Relaxed surfaces of Si4Sm18As17 (P-3m1)

Miller indices refer to the conventional cell with roughly a = 4.2 Å, c = 132.8 Å. A slab's termination, or an adsorbate's site, needn't be the most stable one. Unless it was free, the lattice is the bulk crystal's, which may come from another functional.

A (0001) slab (34 As, 8 Si and 36 Sm atoms), relaxed in r2SCAN with the first 71 atoms held:
78
Lattice="4.1644 0 0 -2.0822 3.6065 0 0 0 145.9588" pbc="T T F"
As 0 0 12.343
Sm 0 2.404 14.122
As 2.082 1.202 15.804
Sm 0 0 17.557
As 0 2.404 19.26
Sm 2.082 1.202 21.003
As 0 0 22.717
Sm 0 2.404 24.452
As 2.082 1.202 26.173
Sm 0 0 27.905
As 0 2.404 29.629
Sm 2.082 1.202 31.359
As 0 0 33.086
Sm 0 2.404 34.815
As 2.082 1.202 36.542
Sm 0 0 38.272
As 0 2.404 39.999
Sm 2.082 1.202 41.728
As 0 0 43.456
Sm 0 2.404 45.185
As 2.082 1.202 46.912
Sm 0 0 48.641
As 0 2.404 50.369
Sm 2.082 1.202 52.096
As 0 0 53.825
Sm 0 2.404 55.552
As 2.082 1.202 57.282
Sm 0 0 59.008
As 0 2.404 60.74
Sm 2.082 1.202 62.464
As 0 0 64.197
Sm 0 2.404 65.921
As 2.082 1.202 67.645
Sm 0 0 69.358
Si 0 2.404 71.297
Si 2.082 1.202 71.631
Sm 0 0 73.57
As 0 2.404 75.282
Sm 2.082 1.202 77.007
As 0 0 78.73
Sm 0 2.404 80.464
As 2.082 1.202 82.188
Sm 0 0 83.92
As 0 2.404 85.645
Sm 2.082 1.202 87.376
As 0 0 89.102
Sm 0 2.404 90.831
As 2.082 1.202 92.559
Sm 0 0 94.287
As 0 2.404 96.015
Sm 2.082 1.202 97.743
As 0 0 99.472
Sm 0 2.404 101.2
As 2.082 1.202 102.929
Sm 0 0 104.656
As 0 2.404 106.385
Sm 2.082 1.202 108.113
As 0 0 109.842
Sm 0 2.404 111.569
As 2.082 1.202 113.299
Sm 0 0 115.023
As 0 2.404 116.755
Sm 2.082 1.202 118.476
As 0 0 120.211
Sm 0 2.404 121.925
As 2.082 1.202 123.668
Sm 0 0 125.371
As 0 2.404 127.123
Sm 2.082 1.202 128.806
As 0 0 130.585
Sm 0 2.404 132.217
Si 2.082 1.202 7.715
Si 0 2.404 8.47
Sm 2.082 1.202 10.766
Si 2.082 1.202 134.336
Si 0 2.404 135.226
Si 0 2.404 137.634
Si 2.082 1.202 138.228
